Relaxed structures from a DFT study of Sc at the Σ7 (21-30)[0001] symmetric tilt grain boundary in hcp Ru

They can include metastable forms and reference structures, such as a clean host or a free molecule. Learned potentials proposed many of the starting structures, and made any amorphous part.

A periodic cell (Ru107Sc), relaxed in r2SCAN with the first 16 atoms held:
108
Lattice="4.2623 7.1544 0 -4.2623 7.1544 0 0 0 24.4834" pbc="T T T"
Ru 1.066 2.713 0.559
Ru -1.065 4.311 0.594
Ru 1.066 9.867 0.559
Ru -1.065 11.465 0.594
Ru -3.196 7.284 0.99
Ru 1.066 7.285 0.99
Ru -1.065 8.839 1.774
Ru 3.197 8.84 1.774
Ru 1.066 2.329 22.514
Ru 1.066 9.484 22.514
Ru -1.065 6.449 23.426
Ru 3.197 6.448 23.426
Ru 1.066 4.989 23.677
Ru 1.066 12.144 23.677
Ru -1.065 8.812 23.876
Ru 3.197 8.812 23.876
Ru 1.066 4.829 2.064
Ru 1.066 11.983 2.064
Ru -1.066 6.315 2.334
Ru 3.198 6.315 2.334
Ru 1.066 2.271 3.127
Ru 1.066 9.424 3.128
Ru -1.065 3.812 3.296
Ru -1.065 10.967 3.296
Ru -3.196 6.885 3.826
Ru 1.066 6.885 3.825
Ru -1.065 8.409 4.293
Ru 3.198 8.41 4.293
Ru 1.066 4.343 4.767
Ru 1.066 11.498 4.767
Ru -1.065 5.883 5.032
Ru 3.198 5.883 5.032
Ru 1.066 1.794 5.736
Ru 1.066 8.951 5.733
Ru -1.066 3.327 5.983
Ru -1.064 10.481 5.983
Ru -3.197 6.412 6.517
Ru 1.066 6.416 6.516
Ru -1.064 7.939 6.906
Ru 3.196 7.939 6.906
Ru 1.066 3.874 7.434
Ru 1.066 11.027 7.438
Ru -1.063 5.404 7.686
Ru 3.196 5.403 7.687
Ru -3.196 8.471 8.383
Ru 1.066 8.47 8.392
Ru -1.068 2.856 8.652
Ru -1.063 10.01 8.652
Ru -3.197 5.947 9.127
Ru 1.066 5.947 9.133
Ru -1.068 7.467 9.599
Ru 3.199 7.467 9.6
Ru 1.066 3.381 10.103
Ru 1.066 10.549 10.126
Ru -1.077 4.926 10.284
Ru -1.053 12.081 10.285
Ru -3.196 8.039 11.113
Ru 1.067 8.054 11.083
Ru -1.056 2.372 11.364
Ru -1.074 9.526 11.364
Ru 1.066 5.482 11.636
Ru -3.196 5.556 11.676
Ru -0.948 7.074 12.51
Ru 3.083 7.073 12.504
Ru 1.066 3.003 12.783
Ru -1.062 4.511 12.842
Ru 1.066 10.068 12.815
Ru -1.068 11.665 12.843
Ru 1.066 5.535 14.036
Ru -3.197 5.377 14.073
Sc -3.197 7.876 14.234
Ru -1.111 2.296 14.258
Ru -1.019 9.45 14.258
Ru 1.066 7.962 14.45
Ru -1.058 4.83 15.417
Ru -1.073 11.984 15.417
Ru 1.066 3.308 15.552
Ru 1.066 10.414 15.568
Ru -1.027 7.397 16.086
Ru 3.158 7.397 16.087
Ru -3.196 5.897 16.55
Ru 1.066 5.853 16.554
Ru -1.058 2.794 17.007
Ru -1.072 9.948 17.007
Ru -3.196 8.428 17.288
Ru 1.066 8.431 17.282
Ru -1.069 5.382 18.007
Ru 3.201 5.382 18.007
Ru 1.066 3.848 18.235
Ru 1.066 11.004 18.228
Ru -1.065 7.913 18.748
Ru 3.197 7.913 18.748
Ru -3.196 6.404 19.177
Ru 1.066 6.404 19.175
Ru -1.066 3.329 19.691
Ru -1.064 10.483 19.691
Ru 1.066 1.788 19.907
Ru 1.066 8.944 19.908
Ru -1.065 5.886 20.651
Ru 3.197 5.886 20.65
Ru 1.066 4.363 20.923
Ru 1.066 11.516 20.923
Ru -1.065 8.453 21.353
Ru 3.198 8.453 21.353
Ru -3.196 6.94 21.8
Ru 1.066 6.941 21.798
Ru -1.064 3.888 22.403
Ru -1.065 11.043 22.403

A periodic cell (Ru107Sc), relaxed in r2SCAN with the first 16 atoms held:
108
Lattice="4.2623 7.1544 0 -4.2623 7.1544 0 0 0 24.4834" pbc="T T T"
Ru 1.066 2.713 0.559
Ru -1.065 4.311 0.594
Ru 1.066 9.867 0.559
Ru -1.065 11.465 0.594
Ru -3.196 7.284 0.99
Ru 1.066 7.285 0.99
Ru -1.065 8.839 1.774
Ru 3.197 8.84 1.774
Ru 1.066 2.329 22.514
Ru 1.066 9.484 22.514
Ru -1.065 6.449 23.426
Ru 3.197 6.448 23.426
Ru 1.066 4.989 23.677
Ru 1.066 12.144 23.677
Ru -1.065 8.812 23.876
Ru 3.197 8.812 23.876
Ru 1.067 4.814 2.064
Ru 1.066 11.969 2.063
Ru -1.065 6.3 2.333
Ru 3.197 6.3 2.333
Ru 1.065 2.236 3.122
Ru 1.066 9.39 3.122
Ru -1.065 3.784 3.293
Ru -1.065 10.938 3.296
Ru -3.195 6.846 3.821
Ru 1.066 6.846 3.821
Ru -1.065 8.36 4.272
Ru 3.198 8.361 4.273
Ru 1.066 4.295 4.765
Ru 1.066 11.449 4.765
Ru -1.065 5.834 5.021
Ru 3.198 5.838 5.021
Ru -3.196 8.882 5.723
Ru 1.066 8.882 5.723
Ru -1.065 3.259 5.974
Ru -1.065 10.411 5.975
Ru -3.196 6.348 6.505
Ru 1.065 6.348 6.505
Ru -1.065 7.871 6.901
Ru 3.197 7.872 6.902
Ru 1.066 3.786 7.424
Ru 1.066 10.94 7.424
Ru -1.065 12.474 7.647
Ru -1.065 5.315 7.661
Ru -3.189 8.402 8.392
Ru 1.058 8.402 8.392
Ru -1.066 2.763 8.649
Ru -1.065 9.944 8.634
Ru -3.204 5.836 9.091
Ru 1.074 5.836 9.091
Ru -1.065 7.319 9.489
Ru 3.197 7.346 9.5
Ru 1.023 3.269 10.137
Ru 1.11 10.424 10.137
Ru -1.065 4.823 10.262
Ru -1.065 11.981 10.271
Ru -3.309 7.799 11.108
Ru 1.179 7.799 11.108
Ru -1.065 2.212 11.41
Sc -1.065 9.191 11.455
Ru -3.177 5.472 11.633
Ru 1.045 5.473 11.633
Ru -1.066 4.45 12.821
Ru -1.066 11.627 12.784
Ru 1.018 2.854 12.867
Ru 1.114 10.009 12.867
Ru -1.066 6.975 13.338
Ru 3.196 7.021 13.295
Ru -3.209 5.457 14.027
Ru 1.078 5.457 14.027
Ru -1.065 2.344 14.354
Ru -1.065 9.528 14.366
Ru -3.193 8.018 14.616
Ru 1.061 8.018 14.616
Ru -1.065 4.92 15.388
Ru -1.065 12.074 15.39
Ru 1.065 3.381 15.574
Ru 1.065 10.535 15.574
Ru -1.065 7.466 16.099
Ru 3.197 7.47 16.099
Ru -3.196 5.953 16.541
Ru 1.066 5.953 16.541
Ru -1.065 2.863 17.034
Ru -1.065 10.018 17.036
Ru -3.194 8.476 17.293
Ru 1.064 8.476 17.293
Ru -1.065 5.434 17.998
Ru 3.197 5.437 17.995
Ru 1.066 3.901 18.247
Ru 1.066 11.055 18.247
Ru -1.066 7.967 18.78
Ru 3.197 7.967 18.776
Ru -3.196 6.447 19.178
Ru 1.065 6.447 19.177
Ru -1.066 3.37 19.701
Ru -1.066 10.525 19.7
Ru 1.065 1.842 19.923
Ru 1.067 8.996 19.923
Ru -1.065 5.915 20.65
Ru 3.197 5.914 20.649
Ru 1.066 4.387 20.926
Ru 1.066 11.541 20.926
Ru -1.065 8.475 21.354
Ru 3.197 8.473 21.355
Ru -3.197 6.959 21.803
Ru 1.066 6.96 21.803
Ru -1.065 3.903 22.409
Ru -1.065 11.057 22.408

A periodic cell (Ru107Sc), relaxed in r2SCAN with the first 16 atoms held:
108
Lattice="4.2623 7.1544 0 -4.2623 7.1544 0 0 0 24.4834" pbc="T T T"
Ru 1.066 2.713 0.559
Ru -1.065 4.311 0.594
Ru 1.066 9.867 0.559
Ru -1.065 11.465 0.594
Ru -3.196 7.284 0.99
Ru 1.066 7.285 0.99
Ru -1.065 8.839 1.774
Ru 3.197 8.84 1.774
Ru 1.066 2.329 22.514
Ru 1.066 9.484 22.514
Ru -1.065 6.449 23.426
Ru 3.197 6.448 23.426
Ru 1.066 4.989 23.677
Ru 1.066 12.144 23.677
Ru -1.065 8.812 23.876
Ru 3.197 8.812 23.876
Ru 1.066 4.814 2.067
Ru 1.066 11.968 2.068
Ru -1.066 6.3 2.336
Ru 3.198 6.3 2.337
Ru 1.066 2.235 3.13
Ru 1.066 9.39 3.13
Ru -1.065 3.784 3.301
Ru -1.066 10.939 3.301
Ru -3.196 6.845 3.829
Ru 1.066 6.847 3.822
Ru -1.063 8.361 4.288
Ru 3.196 8.362 4.287
Ru 1.066 4.292 4.776
Ru 1.066 11.448 4.774
Ru -1.063 5.836 5.034
Ru 3.195 5.835 5.034
Ru -3.197 8.878 5.736
Ru 1.066 8.876 5.74
Ru -1.066 3.257 5.985
Ru -1.065 10.412 5.985
Ru -3.197 6.347 6.513
Ru 1.065 6.347 6.523
Ru -1.066 7.867 6.927
Ru 3.197 7.867 6.927
Ru 1.065 3.789 7.436
Ru 1.066 10.944 7.446
Ru -1.066 5.321 7.666
Ru -1.064 12.475 7.667
Ru -3.197 8.398 8.406
Ru 1.065 8.393 8.406
Ru -1.065 2.769 8.674
Ru -1.066 9.924 8.674
Ru -3.196 5.842 9.094
Ru 1.066 5.82 9.1
Ru -1.057 7.356 9.574
Ru 3.188 7.355 9.573
Ru 1.066 3.272 10.148
Ru 1.066 10.414 10.15
Ru -1.077 4.821 10.268
Ru -1.054 11.975 10.268
Ru -3.197 7.947 11.175
Ru 1.066 7.892 11.228
Ru -1.063 2.218 11.423
Ru -1.068 9.373 11.422
Ru 1.066 5.5 11.589
Ru -3.197 5.556 11.611
Ru 1.066 2.923 12.829
Ru -1.151 4.496 12.797
Ru 1.066 10.051 12.827
Ru -0.98 11.651 12.797
Ru -1.21 7.142 13.115
Ru 3.339 7.143 13.115
Ru -3.197 5.521 14.01
Sc 1.065 5.673 14.002
Ru -1.05 2.409 14.311
Ru -1.081 9.562 14.312
Ru -3.197 8.074 14.58
Ru 1.065 8.134 14.576
Ru -1.112 4.904 15.388
Ru -1.02 12.059 15.388
Ru 1.065 3.352 15.574
Ru 1.065 10.537 15.557
Ru -1.052 7.466 16.043
Ru 3.184 7.467 16.043
Ru -3.197 5.978 16.537
Ru 1.066 5.965 16.563
Ru -1.066 2.872 17.026
Ru -1.065 10.027 17.025
Ru -3.197 8.497 17.266
Ru 1.066 8.484 17.266
Ru -1.071 5.443 17.987
Ru 3.202 5.443 17.987
Ru 1.066 3.908 18.227
Ru 1.066 11.068 18.232
Ru -1.066 7.97 18.756
Ru 3.196 7.971 18.755
Ru 1.066 6.444 19.165
Ru -3.197 6.454 19.171
Ru -1.066 3.374 19.689
Ru -1.066 10.528 19.689
Ru 1.066 1.839 19.916
Ru 1.066 8.998 19.913
Ru -1.066 5.916 20.648
Ru 3.197 5.916 20.648
Ru 1.066 4.39 20.925
Ru 1.066 11.543 20.921
Ru -1.064 8.477 21.346
Ru 3.197 8.477 21.345
Ru -3.197 6.963 21.794
Ru 1.066 6.961 21.791
Ru -1.066 3.903 22.405
Ru -1.065 11.058 22.405

A slab (Ru107Sc, net moment 3.2 μB), relaxed in r2SCAN with the first 16 atoms held:
108
Lattice="4.2623 7.1544 0 -4.2623 7.1544 0 0 0 36.46" pbc="T T F"
Ru 1.067 2.347 16.278
Ru 1.067 9.502 16.278
Ru -1.064 6.462 17.182
Ru 3.198 6.462 17.182
Ru 1.067 4.999 17.436
Ru 1.067 12.153 17.436
Ru -1.064 8.826 17.639
Ru 3.198 8.826 17.639
Ru 1.067 2.718 18.807
Ru -1.064 4.32 18.838
Ru 1.067 9.873 18.807
Ru -1.064 11.473 18.838
Ru -3.195 7.293 19.244
Ru 1.067 7.293 19.244
Ru -1.064 8.841 20.022
Ru 3.198 8.842 20.022
Sc 1.067 2.764 6.472
Ru -1.141 4.453 6.514
Ru -0.987 11.607 6.514
Ru 1.067 9.995 6.741
Ru -1.052 6.945 7.332
Ru 3.186 6.945 7.332
Ru 1.067 5.423 7.566
Ru -3.195 5.467 7.594
Ru -1.067 2.352 8.13
Ru -1.061 9.507 8.13
Ru -3.195 7.974 8.45
Ru 1.067 7.986 8.422
Ru -1.063 4.926 9.028
Ru -1.065 12.081 9.028
Ru 1.067 3.426 9.335
Ru 1.067 10.566 9.304
Ru -1.059 7.468 9.905
Ru 3.193 7.468 9.905
Ru 1.067 5.945 10.214
Ru -3.195 5.956 10.231
Ru -1.064 2.875 10.796
Ru -1.064 10.029 10.796
Ru -3.195 8.497 11.059
Ru 1.067 8.499 11.068
Ru -1.065 5.438 11.725
Ru 3.199 5.438 11.725
Ru 1.067 3.904 11.981
Ru 1.067 11.064 11.985
Ru -1.065 7.978 12.538
Ru 3.199 7.978 12.538
Ru -3.195 6.451 12.916
Ru 1.067 6.455 12.912
Ru -1.066 3.385 13.449
Ru -1.063 10.539 13.449
Ru 1.067 1.853 13.686
Ru 1.067 9.003 13.684
Ru -1.064 5.926 14.39
Ru 3.198 5.926 14.39
Ru 1.067 4.4 14.678
Ru 1.067 11.557 14.684
Ru -1.065 8.487 15.119
Ru 3.199 8.487 15.119
Ru -3.195 6.97 15.554
Ru 1.067 6.97 15.551
Ru -1.063 3.915 16.164
Ru -1.065 11.069 16.164
Ru 1.067 4.815 20.315
Ru 1.067 11.969 20.315
Ru -1.064 6.302 20.596
Ru 3.198 6.302 20.595
Ru 1.067 2.236 21.374
Ru 1.067 9.39 21.374
Ru -1.064 3.785 21.546
Ru -1.064 10.94 21.546
Ru -3.195 6.845 22.091
Ru 1.067 6.845 22.091
Ru -1.064 8.362 22.531
Ru 3.198 8.362 22.531
Ru 1.067 4.296 23.026
Ru 1.067 11.45 23.026
Ru -1.064 5.835 23.304
Ru 3.198 5.835 23.304
Ru -3.195 8.877 23.977
Ru 1.067 8.877 23.977
Ru -1.064 3.265 24.227
Ru -1.064 10.42 24.227
Ru -3.195 6.338 24.779
Ru 1.067 6.338 24.779
Ru -1.064 7.86 25.15
Ru 3.198 7.86 25.15
Ru 1.067 3.783 25.695
Ru 1.067 10.938 25.695
Ru -1.064 5.309 25.961
Ru -1.064 12.463 25.961
Ru -3.196 8.409 26.614
Ru 1.067 8.409 26.614
Ru -1.064 2.785 26.908
Ru -1.064 9.939 26.908
Ru -3.195 5.825 27.437
Ru 1.067 5.825 27.437
Ru -1.064 7.339 27.794
Ru 3.198 7.34 27.794
Ru 1.067 3.287 28.35
Ru 1.067 10.441 28.35
Ru -1.064 4.813 28.642
Ru -1.064 11.967 28.642
Ru -3.195 7.731 29.193
Ru 1.067 7.731 29.193
Ru -1.064 2.219 29.443
Ru -1.064 9.374 29.443
Ru -3.196 5.501 29.958
Ru 1.067 5.5 29.958

A slab (Ru107Sc, net moment 4 μB), relaxed in r2SCAN with the first 16 atoms held:
108
Lattice="4.2623 7.1544 0 -4.2623 7.1544 0 0 0 36.46" pbc="T T F"
Ru 1.067 2.347 16.278
Ru 1.067 9.502 16.278
Ru -1.064 6.462 17.182
Ru 3.198 6.462 17.182
Ru 1.067 4.999 17.436
Ru 1.067 12.153 17.436
Ru -1.064 8.826 17.639
Ru 3.198 8.826 17.639
Ru 1.067 2.718 18.807
Ru -1.064 4.32 18.838
Ru 1.067 9.873 18.807
Ru -1.064 11.473 18.838
Ru -3.195 7.293 19.244
Ru 1.067 7.293 19.244
Ru -1.064 8.841 20.022
Ru 3.198 8.842 20.022
Ru -1.064 4.443 6.503
Ru -1.064 11.597 6.503
Ru 1.067 2.883 6.757
Ru 1.067 10.037 6.757
Ru -1.064 6.93 7.323
Ru 3.198 6.93 7.323
Ru -3.195 5.443 7.581
Ru 1.067 5.443 7.581
Ru -1.064 2.341 8.143
Ru -1.064 9.495 8.143
Ru -3.195 8.004 8.432
Ru 1.067 8.004 8.432
Ru -1.064 4.934 9.028
Ru -1.064 12.088 9.028
Ru 1.067 3.41 9.304
Ru 1.067 10.565 9.304
Ru -1.064 7.469 9.898
Ru 3.198 7.469 9.899
Ru -3.195 5.951 10.221
Ru 1.067 5.951 10.221
Ru -1.064 2.876 10.799
Ru -1.064 10.03 10.799
Ru -3.195 8.494 11.066
Ru 1.067 8.494 11.066
Ru -1.064 5.438 11.723
Ru 3.198 5.438 11.723
Ru 1.067 3.908 11.99
Ru 1.067 11.063 11.99
Ru -1.064 7.979 12.538
Ru 3.198 7.979 12.538
Ru -3.195 6.455 12.911
Ru 1.067 6.455 12.911
Ru -1.064 3.386 13.449
Ru -1.064 10.541 13.449
Ru 1.067 1.854 13.683
Ru 1.067 9.008 13.683
Ru -1.064 5.929 14.391
Ru 3.198 5.928 14.391
Ru 1.067 4.403 14.684
Ru 1.067 11.557 14.684
Ru -1.064 8.489 15.116
Ru 3.198 8.488 15.116
Ru -3.196 6.971 15.552
Ru 1.067 6.971 15.552
Ru -1.064 3.916 16.169
Ru -1.064 11.071 16.168
Ru 1.068 4.814 20.32
Ru 1.065 11.968 20.32
Ru -1.064 6.302 20.595
Ru 3.198 6.301 20.597
Ru 1.066 2.236 21.375
Ru 1.067 9.391 21.375
Ru -1.064 3.785 21.549
Ru -1.064 10.936 21.554
Ru -3.193 6.845 22.088
Ru 1.065 6.845 22.088
Ru -1.064 8.362 22.529
Ru 3.198 8.362 22.525
Ru 1.068 4.296 23.028
Ru 1.065 11.45 23.028
Ru -1.064 5.833 23.302
Ru 3.198 5.837 23.301
Ru -3.195 8.879 23.976
Ru 1.067 8.879 23.976
Ru -1.064 3.267 24.232
Ru -1.064 10.418 24.236
Ru -3.195 6.338 24.779
Ru 1.067 6.338 24.779
Ru 3.198 7.868 25.137
Ru -1.064 7.863 25.159
Ru 1.069 3.783 25.703
Ru 1.065 10.938 25.703
Ru -1.064 5.308 25.967
Ru -1.064 12.461 25.963
Ru -3.188 8.419 26.619
Ru 1.059 8.419 26.619
Ru -1.064 2.776 26.912
Ru -1.064 9.929 26.891
Ru -3.176 5.828 27.427
Ru 1.047 5.828 27.427
Ru 3.198 7.33 27.737
Ru -1.064 7.348 27.79
Ru 1.061 3.275 28.372
Ru 1.072 10.429 28.371
Ru -1.064 12.008 28.647
Ru -1.064 4.811 28.673
Ru -3.3 7.731 29.181
Ru 1.172 7.73 29.181
Ru -1.064 2.231 29.457
Sc -1.065 9.342 29.72
Ru -3.207 5.5 29.947
Ru 1.079 5.5 29.947

A slab (Ru107Sc, net moment 3.4 μB), relaxed in r2SCAN with the first 16 atoms held:
108
Lattice="4.2623 7.1544 0 -4.2623 7.1544 0 0 0 36.46" pbc="T T F"
Ru 1.067 2.347 16.278
Ru 1.067 9.502 16.278
Ru -1.064 6.462 17.182
Ru 3.198 6.462 17.182
Ru 1.067 4.999 17.436
Ru 1.067 12.153 17.436
Ru -1.064 8.826 17.639
Ru 3.198 8.826 17.639
Ru 1.067 2.718 18.807
Ru -1.064 4.32 18.838
Ru 1.067 9.873 18.807
Ru -1.064 11.473 18.838
Ru -3.195 7.293 19.244
Ru 1.067 7.293 19.244
Ru -1.064 8.841 20.022
Ru 3.198 8.842 20.022
Sc -1.064 11.5 6.209
Ru -1.064 4.479 6.481
Ru 0.963 2.872 6.768
Ru 1.171 10.026 6.768
Ru -1.064 6.945 7.313
Ru 3.198 6.995 7.334
Ru -3.2 5.424 7.57
Ru 1.072 5.424 7.57
Ru -1.064 9.503 8.133
Ru -1.064 2.324 8.196
Ru -3.179 8.007 8.444
Ru 1.051 8.007 8.444
Ru -1.064 4.928 9.021
Ru -1.064 12.078 9.044
Ru 1.071 3.416 9.296
Ru 1.063 10.57 9.296
Ru -1.064 7.469 9.9
Ru 3.198 7.459 9.894
Ru -3.198 5.945 10.214
Ru 1.069 5.945 10.214
Ru -1.064 2.883 10.812
Ru -1.064 10.029 10.786
Ru -3.195 8.491 11.071
Ru 1.066 8.492 11.071
Ru -1.064 5.438 11.714
Ru 3.198 5.435 11.71
Ru 1.066 3.907 11.991
Ru 1.068 11.062 11.991
Ru -1.064 7.976 12.54
Ru 3.198 7.979 12.541
Ru -3.198 6.456 12.905
Ru 1.069 6.456 12.905
Ru -1.064 3.385 13.454
Ru -1.064 10.541 13.453
Ru 1.069 1.852 13.685
Ru 1.065 9.006 13.685
Ru -1.064 5.929 14.387
Ru 3.198 5.926 14.383
Ru 1.066 4.404 14.682
Ru 1.068 11.558 14.682
Ru -1.064 8.488 15.117
Ru 3.198 8.49 15.116
Ru -3.197 6.969 15.548
Ru 1.069 6.969 15.548
Ru -1.064 3.917 16.167
Ru -1.064 11.071 16.163
Ru 1.067 4.814 20.316
Ru 1.067 11.969 20.316
Ru -1.064 6.302 20.596
Ru 3.198 6.302 20.596
Ru 1.067 2.236 21.374
Ru 1.067 9.39 21.374
Ru -1.064 3.785 21.547
Ru -1.064 10.939 21.547
Ru -3.195 6.845 22.091
Ru 1.067 6.845 22.091
Ru -1.064 8.362 22.531
Ru 3.198 8.363 22.531
Ru 1.067 4.296 23.026
Ru 1.067 11.45 23.026
Ru -1.064 5.835 23.305
Ru 3.198 5.835 23.304
Ru -3.195 8.877 23.977
Ru 1.067 8.877 23.977
Ru -1.064 3.266 24.227
Ru -1.064 10.42 24.227
Ru -3.196 6.339 24.78
Ru 1.067 6.339 24.78
Ru -1.064 7.86 25.15
Ru 3.198 7.86 25.15
Ru 1.067 3.784 25.695
Ru 1.067 10.938 25.695
Ru -1.064 5.309 25.961
Ru -1.064 12.464 25.962
Ru -3.195 8.409 26.614
Ru 1.067 8.409 26.614
Ru -1.064 2.785 26.908
Ru -1.064 9.939 26.909
Ru -3.196 5.826 27.438
Ru 1.067 5.826 27.438
Ru -1.064 7.34 27.794
Ru 3.198 7.34 27.795
Ru 1.067 3.287 28.35
Ru 1.067 10.441 28.35
Ru -1.064 4.813 28.642
Ru -1.064 11.968 28.643
Ru -3.195 7.732 29.193
Ru 1.066 7.732 29.193
Ru -1.064 2.22 29.443
Ru -1.064 9.374 29.444
Ru -3.195 5.501 29.959
Ru 1.066 5.501 29.959

A slab (Ru107Sc, net moment 6.8 μB), relaxed in r2SCAN with the first 16 atoms held:
108
Lattice="4.2623 7.1544 0 -4.2623 7.1544 0 0 0 36.46" pbc="T T F"
Ru 1.067 2.347 16.278
Ru 1.067 9.502 16.278
Ru -1.064 6.462 17.182
Ru 3.198 6.462 17.182
Ru 1.067 4.999 17.436
Ru 1.067 12.153 17.436
Ru -1.064 8.826 17.639
Ru 3.198 8.826 17.639
Ru 1.067 2.718 18.807
Ru -1.064 4.32 18.838
Ru 1.067 9.873 18.807
Ru -1.064 11.473 18.838
Ru -3.195 7.293 19.244
Ru 1.067 7.293 19.244
Ru -1.064 8.841 20.022
Ru 3.198 8.842 20.022
Ru -1.064 4.411 6.494
Ru -1.065 11.542 6.534
Ru 1.059 2.869 6.777
Sc 3.199 7.172 6.842
Ru 1.074 10.023 6.777
Ru -1.064 6.915 7.316
Ru -3.194 5.447 7.589
Ru 1.066 5.447 7.589
Ru -1.064 9.477 8.137
Ru -1.064 2.368 8.177
Ru -3.189 7.982 8.419
Ru 1.06 7.982 8.419
Ru -1.064 4.939 9.037
Ru -1.064 12.113 9.04
Ru 1.077 3.415 9.315
Ru 1.056 10.569 9.315
Ru -1.064 7.455 9.893
Ru 3.198 7.459 9.917
Ru -3.202 5.948 10.219
Ru 1.073 5.948 10.219
Ru -1.064 2.878 10.803
Ru -1.064 10.047 10.793
Ru -3.193 8.496 11.065
Ru 1.065 8.496 11.065
Ru -1.064 5.442 11.723
Ru 3.198 5.437 11.722
Ru 1.064 3.91 11.993
Ru 1.07 11.064 11.993
Ru -1.064 7.981 12.536
Ru 3.198 7.978 12.527
Ru -3.193 6.457 12.91
Ru 1.065 6.457 12.91
Ru -1.064 3.388 13.457
Ru -1.064 10.539 13.451
Ru 1.066 1.853 13.682
Ru 1.068 9.007 13.682
Ru -1.064 5.929 14.393
Ru 3.198 5.93 14.396
Ru 1.068 4.405 14.687
Ru 1.065 11.559 14.687
Ru -1.064 8.493 15.116
Ru 3.198 8.487 15.113
Ru -3.194 6.972 15.551
Ru 1.065 6.972 15.551
Ru -1.064 3.916 16.165
Ru -1.064 11.07 16.166
Ru 1.067 4.814 20.317
Ru 1.067 11.969 20.317
Ru -1.064 6.302 20.596
Ru 3.198 6.302 20.596
Ru 1.067 2.235 21.374
Ru 1.067 9.39 21.374
Ru -1.064 3.785 21.547
Ru -1.064 10.939 21.547
Ru -3.195 6.845 22.092
Ru 1.067 6.845 22.092
Ru -1.064 8.362 22.531
Ru 3.198 8.362 22.531
Ru 1.067 4.295 23.026
Ru 1.067 11.45 23.026
Ru -1.064 5.835 23.305
Ru 3.198 5.835 23.305
Ru -3.195 8.877 23.978
Ru 1.067 8.877 23.978
Ru -1.064 3.266 24.227
Ru -1.064 10.42 24.228
Ru -3.195 6.338 24.78
Ru 1.067 6.338 24.78
Ru -1.064 7.86 25.15
Ru 3.198 7.86 25.15
Ru 1.067 3.783 25.695
Ru 1.067 10.938 25.695
Ru -1.064 5.309 25.962
Ru -1.064 12.463 25.962
Ru -3.196 8.409 26.614
Ru 1.067 8.409 26.614
Ru -1.064 2.785 26.909
Ru -1.064 9.939 26.909
Ru -3.195 5.826 27.438
Ru 1.067 5.826 27.438
Ru -1.064 7.34 27.795
Ru 3.198 7.34 27.795
Ru 1.067 3.287 28.351
Ru 1.067 10.441 28.351
Ru -1.064 4.813 28.643
Ru -1.064 11.967 28.642
Ru -3.195 7.731 29.194
Ru 1.066 7.731 29.194
Ru -1.064 2.219 29.444
Ru -1.064 9.374 29.444
Ru -3.196 5.501 29.959
Ru 1.069 5.501 29.959
